Relaxed structures from a DFT study of an N vacancy near the interface of SiO2 on Si3N4

They can include metastable forms and reference structures, such as a clean host or a free molecule. Learned potentials proposed many of the starting structures, and made any amorphous part.

A periodic cell (H11N80O75Si97, charge -4, net moment 1 μB), relaxed in r2SCAN:
263
Lattice="11.3 0 0 0 11.3 0 0.0291 0.0511 25.4063" pbc="T T T"
O 6.288 10.088 0.125
Si 6.863 8.57 0.228
O 8.995 5.875 0.332
N 1.779 6.434 0.326
Si 3.213 9.682 0.32
N 10.707 7.822 0.412
O 10.478 10.542 0.373
Si 9.624 2.181 0.733
O 5.002 5.849 0.738
N 4.176 8.298 0.774
O 11.078 2.895 0.907
N 1.67 9.229 0.888
Si 1.143 1.968 1.081
Si 6.128 4.724 1.075
N 3.781 11.092 1.087
N 8.294 3.029 1.304
Si 3.469 3.79 1.337
Si 5.513 10.848 1.3
Si 9.998 6.567 1.413
N 6.283 0.973 1.619
O 2.553 2.494 1.66
N 5.084 3.442 1.688
N 6.62 7.883 1.778
N 9.277 0.824 1.895
N 11.202 5.464 1.981
Si 1.518 6.092 1.961
Si 10.629 11.078 1.953
Si 7.775 1.529 2.135
N 0.667 0.852 2.248
N 2.715 4.941 2.321
N 7.111 5.216 2.401
Si 5.024 8.322 2.352
Si 1.326 9.128 2.617
Si 5.51 2.094 2.726
Si 8.039 3.84 2.821
N 5.19 9.954 2.775
Si 7.39 6.862 2.94
N 9.135 7.047 2.851
N 11.004 9.711 2.896
Si 3.761 10.94 2.905
H 10.27 9.026 3.044
N 1.518 7.476 3.064
N 7.056 2.506 3.42
H 3.648 6.723 3.363
Si 10.973 4.621 3.484
N 2.383 10.133 3.542
N 4.328 1.165 3.601
N 4.386 7.362 3.607
N 0.88 3.419 3.727
N 9.483 3.847 3.739
Si 0.724 1.692 3.894
Si 2.406 4.221 3.859
H 9.727 1.679 4.351
Si 9.661 6.804 4.548
N 6.784 7.215 4.528
N 10.58 1.224 4.635
N 11.165 6.031 4.612
Si 1.4 6.843 4.746
N 3.544 3.452 4.809
N 2.448 5.569 4.823
N 1.995 1.107 4.897
Si 3.572 1.818 5.075
Si 5.205 7.083 5.108
N 8.568 5.592 5.241
Si 1.925 10.688 5.17
H 7.446 2.463 5.266
Si 8.101 9.602 5.412
Si 9.09 4.02 5.49
N 9.128 8.029 5.612
Si 7.828 6.913 5.927
N 0.442 10.332 5.892
Si 10.453 0.238 6.009
N 8.142 2.713 5.967
N 4.906 5.598 5.981
Si 3.403 4.766 6.075
H 5.601 10.749 6.104
N 1.859 7.711 6.164
N 3.131 10.164 6.256
N 8.948 10.893 6.256
H 10.986 4.896 6.375
N 4.992 8.225 6.407
N 4.252 1.557 6.622
N 10.34 4.151 6.6
Si 3.348 8.521 6.742
Si 4.432 11.15 6.882
N 7.349 9.366 7.293
N 2.203 5.166 7.39
Si 5.854 5.279 7.401
N 6.987 6.645 7.372
N 10.875 0.662 7.596
Si 7.577 2.469 7.581
N 6.227 3.602 7.618
Si 0.642 10.534 7.631
Si 1.831 6.801 7.697
Si 6.221 8.223 7.729
Si 8.113 10.815 7.742
N 6.973 0.859 7.9
Si 4.673 2.748 7.958
Si 10.364 3.711 8.232
N 1.869 0.268 8.315
N 3.187 7.683 8.268
N 0.658 3.075 8.366
N 9.068 2.621 8.504
N 4.459 10.824 8.562
Si 0.675 1.422 8.666
Si 1.98 4.064 8.674
N 4.949 5.569 8.826
N 0.611 7.146 8.886
N 3.301 3.12 8.952
Si 5.794 0.477 9.144
N 8.968 10.983 9.244
Si 0.64 8.844 9.293
N 10.289 4.957 9.424
Si 4.312 7.03 9.411
N 5.602 8.195 9.416
N 5.289 2.014 9.544
H 9.37 5.375 9.515
Si 2.944 11.006 9.528
Si 9.525 1.345 9.615
H 5.276 4.975 9.58
N 1.687 4.931 10.145
Si 0.261 5.882 10.1
N 2.084 9.565 10.053
N 11.161 1.258 10.173
N 6.45 10.71 10.308
Si 3.799 2.276 10.403
Si 8.051 11.142 10.675
N 3.079 0.822 10.761
H 8.905 7.368 10.802
N 11.074 8.906 10.801
Si 5.813 9.208 10.79
N 8.399 1.531 10.911
N 3.846 6.535 11.015
Si 2.901 5.049 11.332
Si 1.283 9.414 11.549
Si 10.066 7.787 11.608
N 3.714 3.553 11.697
N 11.166 6.426 11.733
Si 0.627 1.278 11.779
O 6.962 8.764 11.912
N 4.442 9.201 11.924
Si 3.747 7.668 12.3
N 8.575 10.798 12.298
N 0.862 10.787 12.399
Si 8.847 1.233 12.523
N 2.06 8.105 12.515
N 10.415 1.691 12.791
O 2.182 5.482 12.753
Si 1.117 6.703 12.895
O 5.662 4.691 12.993
Si 7.306 9.966 12.99
N 5.963 11.079 13.082
N 9.629 8.3 13.21
Si 4.453 3.589 13.268
Si 4.49 10.264 13.317
H 10.066 9.207 13.371
O 7.772 1.754 13.66
O 5.162 2.224 13.73
N 4.684 7.037 13.74
O 3.195 11.146 13.692
O 7.512 6.753 13.82
Si 6.053 5.976 13.883
Si 1.597 10.876 13.888
Si 6.315 1.162 14.003
Si 0.081 2.03 14.097
O 1.061 3.312 14.345
Si 8.445 7.984 14.407
O 0.725 6.931 14.486
N 7.509 9.422 14.633
O 3.54 3.898 14.651
O 0.848 0.708 14.757
O 1.377 9.541 14.798
N 4.784 9.525 14.914
Si 4.46 7.897 15.213
O 10.274 2.345 15.295
O 6.273 5.229 15.331
Si 1.447 8.069 15.409
O 6.299 0.51 15.522
Si 2.204 3.415 15.462
Si 6.226 10.159 15.609
O 2.966 7.617 15.744
O 9.153 7.755 15.863
O 2.425 1.98 16.285
O 5.511 7.399 16.387
O 1.559 4.451 16.61
Si 6.31 6.024 16.717
Si 10.268 2.055 16.841
O 10.443 5.768 16.848
O 0.808 8.216 16.907
O 8.774 1.569 17.192
Si 9.289 6.84 17.179
O 6.163 9.922 17.248
Si 1.682 0.931 17.33
O 0.075 0.991 17.343
O 7.787 6.227 17.371
Si 0.191 4.704 17.469
O 1.973 10.595 17.469
O 10.613 3.376 17.709
O 5.497 5.11 17.742
Si 1.224 9.269 18.072
O 4.708 2.762 18.362
Si 7.986 1.769 18.559
O 7.292 3.235 18.638
O 9.674 7.572 18.601
Si 5.848 10.743 18.602
O 6.849 0.678 18.721
O 2.272 1.548 18.732
Si 5.812 3.892 18.725
O 4.395 0.138 18.775
O 11.118 9.745 18.75
O 0.531 5.229 18.959
Si 3.832 1.623 19.112
O 2.08 8.413 19.209
Si 9.996 8.872 19.52
O 9.051 1.463 19.733
O 8.577 9.604 19.772
O 6.044 9.817 19.936
O 5.711 4.594 20.175
O 3.812 6.547 20.192
Si 0.723 4.997 20.535
Si 2.496 7.477 20.484
O 3.918 2.11 20.657
O 1.821 3.813 20.7
Si 7.38 9.819 20.856
O 1.326 6.448 21.005
O 10.599 8.731 21.042
Si 4.811 5.593 21.067
Si 8.967 0.96 21.26
O 10.651 4.535 21.328
Si 3.106 3.227 21.493
O 7.663 11.295 21.525
O 10.243 11.341 21.623
O 2.907 8.452 21.725
O 5.778 6.521 21.942
O 8.952 2.38 22.046
O 3.964 4.527 21.957
O 7.296 8.662 21.989
Si 10.845 9.931 22.142
O 1.127 10.237 22.349
Si 10.048 3.51 22.478
O 2.64 2.425 22.791
Si 6.811 7.357 22.86
O 11.286 2.619 22.985
Si 2.192 9.184 22.972
O 8.075 6.407 23.238
O 10.152 9.452 23.509
Si 1.399 2.885 23.697
O 9.341 4.279 23.708
O 1.43 4.569 23.733
O 1.273 8.127 23.789
O 3.66 6.484 23.976
O 3.216 9.814 24.062
Si 8.321 5.31 24.433
N 6.101 7.738 24.358
Si 2.518 5.458 24.581
H 9.516 1.727 24.771
O 1.499 1.82 24.91
O 6.917 4.691 24.991
Si 4.696 7.106 25.108
Si 9.955 9.233 25.107
O 3.32 4.183 25.18
O 8.424 8.839 25.275
Si 1.066 7.96 25.391

A periodic cell (H11N80O75Si97, charge +1), relaxed in r2SCAN:
263
Lattice="11.3 0 0 0 11.3 0 0.0291 0.0511 25.4063" pbc="T T T"
Si 6.805 8.645 0.226
O 6.257 10.18 0.175
O 8.953 5.854 0.349
N 1.747 6.474 0.35
Si 3.137 9.74 0.344
N 10.655 7.852 0.454
O 10.38 10.502 0.56
Si 9.551 2.278 0.779
O 4.928 5.953 0.82
N 4.109 8.374 0.835
N 1.569 9.284 0.936
O 11.015 2.924 1.031
Si 1.079 1.98 1.107
Si 6.051 4.832 1.139
N 3.706 11.154 1.126
Si 3.414 3.801 1.339
Si 5.45 10.924 1.326
N 8.234 3.128 1.394
Si 9.955 6.562 1.386
N 6.201 1.053 1.708
O 2.49 2.507 1.697
N 5.023 3.525 1.781
N 6.602 7.998 1.817
N 9.184 0.918 1.98
N 11.162 5.477 1.99
Si 1.474 6.11 1.959
Si 10.502 11.156 2.043
Si 7.685 1.639 2.178
N 0.597 0.858 2.314
N 2.654 4.942 2.338
Si 4.996 8.402 2.379
N 7.02 5.327 2.508
Si 1.293 9.16 2.632
Si 5.435 2.179 2.8
H 10.096 9.011 2.834
N 5.132 10.043 2.833
Si 7.945 3.947 2.886
N 9.126 7.07 2.852
Si 3.692 11.012 2.915
Si 7.375 6.993 2.979
N 1.435 7.533 3.081
N 10.688 9.778 3.199
H 3.753 6.714 3.436
N 6.998 2.583 3.526
Si 10.945 4.64 3.478
N 2.297 10.187 3.553
N 4.218 1.254 3.662
N 4.453 7.404 3.668
H 9.775 1.622 3.815
N 0.839 3.435 3.781
N 9.382 4.032 3.837
Si 0.701 1.713 3.922
Si 2.353 4.244 3.871
N 10.458 1.352 4.518
Si 9.698 6.801 4.498
N 11.184 5.998 4.617
N 6.903 7.487 4.609
N 2.466 5.681 4.723
Si 1.36 6.897 4.734
N 1.9 1.104 5.006
N 3.39 3.499 5.006
Si 3.483 1.842 5.149
Si 5.32 7.163 5.146
Si 10.089 9.788 5.147
H 7.721 2.3 5.202
Si 1.882 10.669 5.176
N 9.485 8.231 5.4
N 8.637 5.876 5.505
Si 9.097 4.258 5.556
N 0.359 10.13 5.764
Si 9.729 1.173 6.019
N 8.371 2.515 5.994
Si 3.355 4.987 5.953
N 4.946 5.592 5.968
N 8.972 10.913 5.964
Si 7.944 7.448 6.096
N 1.844 7.7 6.19
N 3.111 10.12 6.22
H 5.601 10.645 6.262
H 11.111 4.773 6.4
N 4.997 8.211 6.5
N 10.373 4.112 6.628
N 4.238 1.511 6.657
Si 3.342 8.486 6.771
Si 4.368 11.093 6.895
N 10.748 0.884 7.346
N 2.265 5.169 7.325
N 7.529 9.004 7.261
Si 5.909 5.272 7.381
N 7.019 6.596 7.382
Si 0.308 10.586 7.459
Si 8.076 10.589 7.483
Si 7.539 2.383 7.598
N 6.199 3.497 7.555
Si 1.814 6.801 7.705
N 6.94 0.736 7.83
Si 6.222 8.09 7.813
N 1.699 0.21 8.035
Si 4.757 2.542 8.029
Si 10.334 3.749 8.288
N 3.175 7.636 8.301
Si 0.66 1.484 8.429
N 0.667 3.139 8.382
N 9.021 2.632 8.489
Si 2.035 4.095 8.623
N 4.314 10.829 8.613
N 3.367 3.131 8.831
N 4.961 5.497 8.793
N 0.536 7.117 8.833
N 8.98 10.869 8.981
Si 5.782 0.321 9.151
Si 0.421 8.841 9.206
Si 2.705 11.006 9.346
Si 9.518 1.218 9.394
Si 4.314 6.957 9.414
N 5.592 8.125 9.439
N 10.274 4.916 9.518
N 5.194 1.827 9.618
H 5.329 4.946 9.562
H 9.352 5.191 9.832
N 11.163 1.079 9.908
N 1.913 9.584 9.873
N 1.75 4.957 10.089
Si 0.275 5.867 10.115
N 6.541 10.553 10.2
Si 3.668 2.31 10.359
Si 8.164 10.963 10.528
N 2.487 1.033 10.569
N 8.529 1.354 10.764
N 11.024 8.831 10.799
Si 5.868 9.105 10.812
H 8.891 7.25 10.871
N 3.916 6.476 11.024
Si 0.724 0.833 11.345
Si 2.942 5.039 11.329
Si 1.314 9.246 11.437
N 3.703 3.49 11.655
N 11.201 6.369 11.745
Si 10.051 7.692 11.664
O 7.04 8.684 11.892
N 4.485 9.182 11.887
N 8.755 10.645 12.14
Si 9.122 1.077 12.328
Si 3.817 7.634 12.304
N 1.074 10.697 12.26
N 2.096 8.016 12.38
N 10.812 1.563 12.511
O 2.205 5.405 12.741
O 5.638 4.737 12.921
Si 1.165 6.646 12.898
Si 7.459 9.899 12.942
N 6.128 11.045 12.949
Si 4.556 3.533 13.217
N 9.672 8.193 13.264
Si 4.649 10.255 13.285
O 8.076 1.616 13.472
O 5.443 2.231 13.513
H 10.203 9.029 13.495
O 3.332 11.181 13.527
N 4.7 7.056 13.738
Si 6.559 1.136 13.848
Si 1.774 10.775 13.804
Si 6.054 5.961 13.9
O 7.513 6.737 13.87
Si 0.094 1.867 14.08
O 1.159 3.076 14.168
O 0.861 6.912 14.482
Si 8.472 7.941 14.475
O 0.918 0.565 14.593
O 3.599 3.709 14.559
N 7.61 9.435 14.599
O 1.602 9.443 14.668
N 4.892 9.558 14.866
O 10.208 2.111 15.129
Si 4.557 7.931 15.229
O 6.217 5.17 15.318
O 6.475 0.543 15.375
Si 2.243 3.275 15.379
Si 1.569 8.034 15.445
Si 6.338 10.208 15.586
O 3.087 7.628 15.818
O 9.175 7.78 15.922
O 2.429 1.86 16.207
O 5.676 7.422 16.317
O 1.55 4.355 16.429
Si 10.219 1.981 16.736
Si 6.368 5.987 16.704
O 10.561 5.827 16.806
O 0.839 8.258 16.863
O 8.732 1.551 17.138
O 0.076 0.974 17.228
Si 9.347 6.811 17.207
O 6.189 10.012 17.201
Si 1.683 0.907 17.348
O 7.871 6.117 17.301
O 10.553 3.38 17.432
Si 0.224 4.656 17.363
O 1.962 10.586 17.486
O 5.512 5.165 17.763
Si 1.214 9.261 18.098
O 4.677 2.82 18.39
Si 7.973 1.803 18.532
O 7.284 3.271 18.6
O 9.696 7.514 18.646
Si 5.83 10.793 18.584
O 4.37 0.183 18.725
O 6.824 0.728 18.716
O 2.248 1.603 18.703
Si 5.806 3.929 18.746
O 11.095 9.707 18.756
O 0.573 5.031 18.887
Si 3.811 1.659 19.119
O 2.072 8.397 19.204
Si 9.976 8.844 19.553
O 9.056 1.492 19.687
O 8.543 9.554 19.762
O 6.013 9.836 19.891
O 5.709 4.613 20.203
O 3.772 6.524 20.218
Si 0.686 4.944 20.492
Si 2.453 7.448 20.482
O 3.871 2.09 20.68
O 1.777 3.783 20.766
Si 7.339 9.827 20.828
O 1.245 6.425 20.915
Si 4.778 5.584 21.096
O 10.562 8.759 21.09
Si 8.934 0.984 21.216
O 10.596 4.529 21.29
Si 3.078 3.208 21.532
O 7.642 11.307 21.471
O 10.218 0.084 21.612
O 2.83 8.415 21.748
O 8.889 2.395 22.017
O 3.939 4.51 21.99
O 5.705 6.531 22.001
O 7.216 8.701 21.997
Si 10.816 9.989 22.148
Si 9.967 3.535 22.449
O 1.101 10.274 22.362
O 2.591 2.429 22.847
Si 6.731 7.409 22.872
O 11.195 2.662 23.027
Si 2.14 9.197 22.97
O 7.996 6.475 23.297
O 10.156 9.577 23.575
Si 1.324 2.902 23.699
O 9.228 4.295 23.687
O 1.376 4.585 23.792
O 1.207 8.161 23.815
O 3.611 6.532 24.014
O 3.139 9.824 24.104
Si 8.24 5.337 24.432
N 6.022 7.817 24.389
Si 2.484 5.48 24.586
H 9.437 1.791 24.834
O 1.388 1.846 24.945
O 6.843 4.757 25.077
Si 4.629 7.178 25.138
Si 9.895 9.257 25.124
O 3.313 4.221 25.2
O 8.369 8.867 25.276
Si 1.008 7.982 25.398

A periodic cell (H11N80O75Si97, charge -2, net moment 1 μB), relaxed in r2SCAN:
263
Lattice="11.3 0 0 0 11.3 0 0.0291 0.0511 25.4063" pbc="T T T"
O 6.27 10.124 0.145
Si 6.843 8.605 0.24
O 8.981 5.886 0.341
N 1.766 6.461 0.328
Si 3.193 9.72 0.317
N 10.692 7.853 0.422
O 10.455 10.576 0.372
Si 9.598 2.214 0.728
O 4.977 5.885 0.755
N 4.153 8.337 0.794
O 11.05 2.925 0.928
N 1.646 9.27 0.876
Si 1.118 2 1.085
Si 6.105 4.758 1.07
N 3.754 11.134 1.097
N 8.264 3.056 1.305
Si 3.45 3.809 1.326
Si 5.486 10.883 1.308
Si 9.978 6.596 1.406
N 6.252 1.005 1.643
O 2.528 2.523 1.68
N 5.061 3.477 1.705
N 6.594 7.928 1.804
N 9.251 0.857 1.901
Si 10.598 11.11 1.944
N 11.185 5.497 1.988
Si 1.502 6.121 1.954
Si 7.75 1.561 2.136
N 0.642 0.882 2.26
N 2.694 4.952 2.324
N 7.086 5.245 2.404
Si 4.999 8.372 2.366
Si 1.293 9.183 2.591
Si 5.492 2.134 2.736
Si 8.013 3.87 2.813
N 5.156 10.007 2.799
Si 7.363 6.885 2.934
N 9.109 7.067 2.857
N 10.971 9.748 2.897
Si 3.729 10.996 2.909
N 1.479 7.532 3.046
H 10.247 9.042 2.99
N 7.037 2.54 3.433
H 3.587 6.814 3.383
Si 10.941 4.65 3.473
N 2.35 10.177 3.539
N 4.283 1.244 3.637
N 4.365 7.402 3.63
N 0.841 3.441 3.739
N 9.458 3.87 3.739
Si 2.349 4.239 3.847
Si 0.695 1.708 3.893
H 9.691 1.659 4.295
Si 9.625 6.826 4.544
N 6.763 7.194 4.547
N 10.546 1.247 4.631
N 11.134 6.064 4.619
N 2.394 5.662 4.729
Si 1.33 6.926 4.707
N 1.958 1.131 4.937
N 3.398 3.51 4.971
Si 3.526 1.855 5.129
Si 5.19 7.093 5.113
Si 1.901 10.704 5.163
H 7.402 2.506 5.261
N 8.565 5.6 5.269
Si 8.056 9.596 5.383
Si 9.078 4.026 5.482
N 9.09 8.045 5.62
Si 7.81 6.91 5.942
N 0.405 10.32 5.866
Si 10.41 0.234 5.971
N 8.093 2.746 5.975
Si 3.282 4.961 5.962
N 4.853 5.587 6.025
N 1.842 7.72 6.168
N 3.127 10.168 6.237
H 5.601 10.752 6.198
N 8.901 10.9 6.233
H 10.973 4.899 6.34
N 4.979 8.215 6.427
N 10.347 4.139 6.58
N 4.245 1.569 6.674
Si 3.337 8.53 6.737
Si 4.397 11.146 6.915
N 7.318 9.355 7.304
N 2.236 5.17 7.352
Si 5.828 5.276 7.439
N 6.963 6.621 7.387
N 10.834 0.662 7.566
Si 7.581 2.461 7.585
Si 0.57 10.496 7.598
N 6.172 3.568 7.677
Si 1.823 6.815 7.694
Si 6.207 8.206 7.746
Si 8.094 10.792 7.727
N 6.953 0.862 7.952
Si 4.775 2.582 8.086
N 1.849 0.217 8.206
Si 10.385 3.698 8.206
N 0.703 3.068 8.32
N 3.175 7.688 8.272
N 9.082 2.608 8.481
Si 0.701 1.409 8.562
Si 2.021 4.06 8.637
N 4.415 10.832 8.619
N 4.911 5.564 8.844
N 3.381 3.156 8.892
N 0.599 7.12 8.883
Si 5.808 0.396 9.198
N 8.993 10.937 9.201
Si 0.592 8.824 9.29
N 10.319 4.901 9.439
Si 4.296 7.038 9.423
N 5.596 8.183 9.431
Si 9.571 1.289 9.533
Si 2.856 11.003 9.48
H 5.25 4.991 9.608
H 9.384 5.247 9.618
N 5.233 1.893 9.675
N 2.053 9.562 10.019
N 11.22 1.199 10.083
N 1.729 4.919 10.113
Si 0.277 5.848 10.104
N 6.514 10.646 10.312
Si 3.714 2.309 10.41
N 2.728 0.954 10.67
Si 8.121 11.098 10.662
H 8.919 7.328 10.817
N 11.081 8.878 10.83
Si 5.851 9.164 10.82
N 8.505 1.482 10.879
N 3.858 6.539 11.03
Si 2.921 5.059 11.333
Si 1.315 9.355 11.536
Si 0.788 1.102 11.577
Si 10.075 7.743 11.633
N 3.706 3.538 11.694
N 11.191 6.39 11.735
O 7.002 8.731 11.935
N 4.466 9.21 11.932
Si 3.777 7.671 12.323
N 8.67 10.748 12.272
N 1.001 10.783 12.357
Si 9.012 1.184 12.471
N 2.076 8.078 12.493
N 10.623 1.636 12.707
O 2.191 5.45 12.752
Si 1.138 6.679 12.904
O 5.647 4.728 12.961
Si 7.382 9.948 12.992
N 6.045 11.077 13.053
N 9.658 8.247 13.237
Si 4.502 3.573 13.257
Si 4.572 10.27 13.337
H 10.116 9.139 13.415
O 7.933 1.705 13.61
O 5.308 2.241 13.651
O 3.265 11.174 13.668
N 4.695 7.057 13.751
Si 6.056 5.979 13.897
O 7.518 6.747 13.853
Si 1.679 10.84 13.887
Si 6.447 1.164 13.959
Si 0.037 1.953 14.168
O 1.122 3.154 14.252
Si 8.467 7.963 14.444
O 0.782 6.912 14.495
O 3.563 3.812 14.621
N 7.566 9.428 14.638
O 0.86 0.643 14.716
O 1.46 9.499 14.757
N 4.844 9.546 14.92
Si 4.507 7.918 15.236
O 10.231 2.291 15.295
O 6.243 5.205 15.328
Si 2.22 3.33 15.427
Si 1.496 8.047 15.432
O 6.394 0.531 15.481
Si 6.293 10.185 15.622
O 3.019 7.627 15.78
O 9.174 7.753 15.892
O 2.436 1.911 16.262
O 5.584 7.411 16.372
O 1.527 4.377 16.523
Si 6.332 6.005 16.718
O 10.482 5.769 16.84
Si 10.245 2.027 16.866
O 0.82 8.221 16.897
O 8.755 1.546 17.206
Si 9.313 6.819 17.199
O 6.194 9.965 17.249
O 0.084 0.982 17.317
O 7.82 6.174 17.347
Si 1.692 0.912 17.359
Si 0.204 4.675 17.448
O 1.971 10.583 17.48
O 10.589 3.37 17.68
O 5.495 5.128 17.75
Si 1.218 9.258 18.089
O 4.697 2.783 18.375
Si 7.972 1.786 18.579
O 7.288 3.256 18.627
O 9.681 7.545 18.623
Si 5.843 10.763 18.616
O 2.268 1.567 18.737
Si 5.806 3.909 18.739
O 11.103 9.729 18.742
O 4.383 0.151 18.76
O 6.826 0.709 18.753
O 0.589 5.172 18.93
Si 3.832 1.635 19.127
O 2.076 8.403 19.209
Si 9.987 8.862 19.534
O 9.051 1.486 19.736
O 8.564 9.589 19.772
O 6.033 9.826 19.936
O 5.715 4.609 20.187
O 3.806 6.545 20.206
Si 0.728 4.982 20.524
Si 2.488 7.471 20.491
O 3.919 2.106 20.674
O 1.825 3.806 20.721
Si 7.37 9.827 20.858
O 1.307 6.444 20.985
Si 4.809 5.6 21.085
O 10.597 8.742 21.051
Si 8.96 0.975 21.265
O 10.644 4.533 21.302
Si 3.113 3.227 21.513
O 7.659 11.305 21.516
O 10.237 0.056 21.62
O 2.888 8.455 21.728
O 3.969 4.529 21.975
O 5.764 6.534 21.966
O 7.276 8.684 22.002
O 8.938 2.392 22.052
Si 10.836 9.949 22.144
O 1.117 10.257 22.355
Si 10.034 3.527 22.469
O 2.638 2.434 22.815
Si 6.793 7.383 22.873
O 11.271 2.641 22.991
Si 2.182 9.201 22.969
O 8.063 6.444 23.256
O 10.134 9.474 23.513
Si 1.385 2.906 23.696
O 9.325 4.304 23.699
O 1.417 4.592 23.735
O 1.258 8.146 23.788
O 3.647 6.518 23.985
O 3.206 9.832 24.064
Si 8.307 5.332 24.43
N 6.084 7.77 24.377
Si 2.505 5.484 24.573
H 9.499 1.753 24.769
O 1.476 1.852 24.923
O 6.898 4.722 24.996
Si 4.675 7.143 25.119
Si 9.935 9.263 25.105
O 3.31 4.21 25.178
O 8.408 8.866 25.305
Si 1.049 7.987 25.385
